Relaxed structures from a DFT study of interstitial F in amorphous In-Zn oxide (In:Zn = 1:5)

They can include metastable forms and reference structures, such as a clean host or a free molecule. Learned potentials proposed many of the starting structures, and made any amorphous part.

A periodic cell (FIn12O78Zn60, charge -1), relaxed in r2SCAN:
151
Lattice="12.2209 0 0 0 12.2209 0 0 0 12.2209" pbc="T T T"
O 5.227 6.772 0.03
Zn 7.755 1.246 0.182
O 5.41 1.881 0.248
Zn 3.403 5.869 0.187
O 4.192 9.911 0.172
In 4.943 11.864 0.343
Zn 3.418 2.277 0.564
O 2.615 4.038 0.574
Zn 6.435 5.332 0.583
O 0.058 5.752 0.55
Zn 10.312 5.89 0.584
O 0.418 10.217 0.589
O 12.009 0.687 0.758
Zn 10.412 1.899 0.781
Zn 1.537 11.79 0.83
Zn 0.991 8.42 0.867
In 10.804 11.112 0.939
Zn 0.442 3.803 0.973
O 8.393 5.373 1.059
O 2.862 7.565 1.053
O 9.267 0.25 1.171
O 9.966 7.77 1.205
O 6.942 9.336 1.386
In 4.942 8.372 1.476
O 7.805 2.476 1.943
O 5.288 4.537 1.924
Zn 8.102 7.752 1.903
O 10.765 3.346 2.003
In 5.759 2.54 2.298
O 5.277 11.802 2.386
Zn 8.934 4.164 2.513
O 3.629 2.405 2.571
Zn 3.003 4.327 2.578
Zn 0.214 5.839 2.623
O 0.576 7.778 2.657
Zn 8.647 0.922 2.83
O 6.346 7.185 2.81
O 2.003 11.704 2.768
O 1.034 4.107 2.967
Zn 6.605 10.442 2.955
O 10.916 10.433 3.011
Zn 2.508 7.683 3.189
Zn 3.711 10.944 3.247
O 3.994 9.038 3.341
In 10.842 8.172 3.393
Zn 5.259 5.736 3.459
O 10.729 6.053 3.518
O 8.794 8.643 3.641
Zn 11.42 2.574 3.729
O 3.258 5.941 3.677
Zn 0.294 11.352 3.684
O 7.72 11.793 3.785
In 2.567 1.307 3.938
Zn 9.197 10.549 3.982
O 0.479 1.149 4.252
O 9.716 1.648 4.257
O 6.164 2.19 4.353
Zn 7.092 8.008 4.439
O 8.491 4.492 4.459
Zn 6.024 0.233 4.673
O 3.999 0.005 4.826
Zn 8.007 2.662 4.807
O 6.335 9.737 4.903
Zn 1.177 4.135 4.97
F 1.815 8.525 4.964
Zn 10.333 5.104 5.133
O 5.265 4.925 5.216
Zn 4.51 9.131 5.32
O 2.709 2.948 5.368
Zn 4.738 3.089 5.428
O 11.553 3.6 5.506
O 10.999 8.217 5.608
O 0.303 10.911 5.619
Zn 7.096 5.117 5.795
Zn 3.426 5.806 5.766
O 9.442 11 5.878
O 1.302 5.782 5.996
O 7.434 7.016 6.044
Zn 0.851 0.555 6.097
In 9.783 0.766 6.143
Zn 0.469 7.46 6.097
O 4.185 7.496 6.4
Zn 1.711 9.992 6.425
Zn 9.304 7.484 6.493
Zn 10.967 9.94 6.598
O 6.349 12.171 6.604
O 8.442 2.204 6.69
O 3.563 10.128 6.803
In 7.537 10.466 6.824
In 4.261 12.133 7.034
O 4.81 2.102 7.126
O 9.986 5.696 7.058
O 11.523 1.019 7.182
Zn 5.921 7.336 7.256
O 2.296 0.695 7.352
Zn 11.665 2.968 7.369
Zn 9.005 3.995 7.547
Zn 6.679 2.176 7.624
O 7.101 4.261 7.585
O 3.194 4.85 7.592
In 2.894 2.723 7.738
O 1.31 8.394 7.679
O 9.076 9.034 7.663
Zn 1.211 5.258 7.882
Zn 3.271 8.389 7.9
O 6.23 9.183 7.856
O 11.652 10.398 8.391
O 1.006 3.348 8.459
Zn 0.076 0.015 8.673
O 8.199 11.444 8.71
O 10.25 3.203 8.779
O 5.491 6.468 8.982
Zn 7.772 8.472 9.018
Zn 3.814 5.696 9.139
In 10.211 6.396 9.173
Zn 6.942 5.197 9.265
O 0.008 5.802 9.303
Zn 0.325 8.833 9.312
Zn 5.231 9.992 9.343
O 4.733 11.867 9.278
O 8.207 6.651 9.366
O 7.127 1.897 9.522
In 9.895 10.609 9.536
Zn 6.71 0.002 9.644
Zn 9.243 1.716 9.718
O 3.881 8.614 9.713
O 10.689 8.333 9.927
O 10.66 0.381 9.997
O 3.673 2.538 9.951
O 1.318 0.103 10.071
Zn 3.136 0.555 10.105
Zn 11.483 3.971 10.107
O 6.722 9.148 10.523
Zn 5.633 2.705 10.626
O 2.635 5.522 10.593
Zn 5.52 7.615 10.563
Zn 2.171 3.583 10.689
O 6.636 4.37 11.02
O 10.113 5.174 10.955
Zn 0.85 6.323 11.019
O 1.152 8.253 11.012
Zn 0.018 1.076 11.079
O 0.393 3.026 11.351
Zn 2.912 8.952 11.353
Zn 8.532 4.197 11.504
O 9.131 2.378 11.582
O 9.546 10.21 11.633
O 6.831 11.916 11.63
Zn 10.33 8.423 11.736
Zn 7.589 10.135 11.957
O 3.031 0.479 12.195

A periodic cell (FIn12O78Zn60, charge -1), relaxed in HSE06:
151
Lattice="12.2209 0 0 0 12.2209 0 0 0 12.2209" pbc="T T T"
O 5.227 6.779 0.033
Zn 7.759 1.236 0.199
Zn 3.402 5.871 0.181
O 4.2 9.909 0.174
O 5.413 1.88 0.261
In 4.937 11.858 0.355
O 0.047 5.753 0.545
Zn 3.433 2.273 0.572
O 2.617 4.032 0.573
Zn 6.431 5.332 0.582
Zn 10.298 5.888 0.585
O 0.41 10.222 0.595
O 12.007 0.683 0.744
Zn 10.411 1.895 0.786
Zn 1.535 11.794 0.843
Zn 0.985 8.425 0.873
Zn 0.452 3.814 0.966
O 2.862 7.574 1.04
In 10.813 11.116 0.954
O 8.391 5.335 1.055
O 9.282 0.245 1.179
O 9.953 7.763 1.189
O 6.935 9.341 1.383
In 4.943 8.375 1.471
O 5.293 4.528 1.923
Zn 8.104 7.785 1.912
O 7.794 2.453 1.954
O 10.768 3.338 2.006
In 5.758 2.546 2.304
O 5.271 11.793 2.383
Zn 8.929 4.138 2.513
O 3.635 2.398 2.578
Zn 2.99 4.313 2.583
Zn 0.197 5.843 2.614
O 0.571 7.781 2.661
Zn 8.644 0.905 2.834
O 6.343 7.19 2.803
O 2 11.707 2.776
O 1.027 4.116 2.968
Zn 6.593 10.437 2.958
O 10.918 10.435 3.015
Zn 2.511 7.685 3.182
Zn 3.706 10.944 3.242
O 3.999 9.037 3.331
Zn 5.248 5.74 3.446
In 10.847 8.173 3.404
O 10.726 6.068 3.523
O 8.806 8.644 3.644
Zn 11.43 2.569 3.731
O 3.254 5.939 3.666
Zn 0.298 11.349 3.707
O 7.718 11.779 3.78
In 2.579 1.303 3.943
Zn 9.202 10.544 4.001
O 0.504 1.153 4.257
O 9.721 1.639 4.253
O 6.168 2.183 4.347
Zn 7.096 8.007 4.434
O 8.495 4.473 4.462
Zn 6.028 0.229 4.68
O 3.997 0.006 4.826
Zn 8.012 2.649 4.813
O 6.334 9.73 4.902
Zn 1.18 4.137 4.973
F 1.815 8.54 4.96
Zn 10.338 5.096 5.125
O 5.264 4.922 5.203
Zn 4.509 9.134 5.324
O 2.716 2.945 5.358
Zn 4.742 3.085 5.423
O 11.557 3.595 5.509
O 11.005 8.218 5.603
O 0.291 10.92 5.641
Zn 7.091 5.114 5.786
Zn 3.434 5.81 5.767
O 9.43 11.027 5.89
O 1.305 5.783 6.003
O 7.423 7.007 6.033
Zn 0.854 0.559 6.104
In 9.802 0.776 6.129
Zn 0.48 7.468 6.097
O 4.182 7.501 6.405
Zn 1.701 9.993 6.431
Zn 9.294 7.473 6.485
Zn 10.929 9.929 6.618
O 6.342 12.151 6.607
O 8.454 2.189 6.69
O 3.558 10.142 6.797
In 7.536 10.466 6.832
In 4.267 12.133 7.031
O 4.818 2.1 7.123
O 9.993 5.698 7.054
O 11.523 1.025 7.179
O 2.318 0.705 7.339
Zn 5.919 7.339 7.258
Zn 11.675 2.966 7.381
Zn 9.016 3.997 7.529
Zn 6.686 2.194 7.631
O 7.114 4.255 7.578
O 3.201 4.839 7.593
O 9.073 9.038 7.618
In 2.908 2.721 7.726
O 1.302 8.41 7.685
Zn 1.219 5.247 7.884
Zn 3.267 8.411 7.895
O 6.236 9.181 7.851
O 1.029 3.342 8.445
O 11.622 10.403 8.414
Zn 0.061 0.013 8.676
O 8.175 11.389 8.744
O 10.253 3.217 8.777
O 5.491 6.463 8.984
Zn 7.793 8.49 9.006
Zn 3.829 5.667 9.142
In 10.21 6.394 9.169
Zn 6.952 5.208 9.254
O 0 5.795 9.301
O 8.216 6.658 9.318
Zn 0.306 8.835 9.318
Zn 5.236 9.978 9.339
O 4.735 11.854 9.272
O 7.128 1.891 9.525
In 9.896 10.653 9.566
Zn 6.702 0.004 9.655
Zn 9.243 1.746 9.723
O 3.885 8.606 9.711
O 10.671 8.321 9.918
O 10.655 0.403 9.991
O 3.675 2.542 9.953
O 1.32 0.119 10.053
Zn 3.142 0.558 10.103
Zn 11.466 3.988 10.119
O 6.736 9.137 10.518
Zn 5.638 2.707 10.639
O 2.634 5.525 10.59
Zn 5.531 7.611 10.559
Zn 2.166 3.589 10.677
O 10.094 5.189 10.948
O 6.637 4.375 11.009
Zn 0.849 6.332 11.01
O 1.144 8.259 11.018
Zn 0.033 1.084 11.073
O 0.387 3.036 11.344
Zn 2.923 8.931 11.352
Zn 8.527 4.191 11.521
O 9.126 2.374 11.591
O 9.553 10.229 11.639
O 6.815 11.917 11.645
Zn 10.305 8.436 11.724
Zn 7.58 10.139 11.95
O 3.039 0.472 12.194
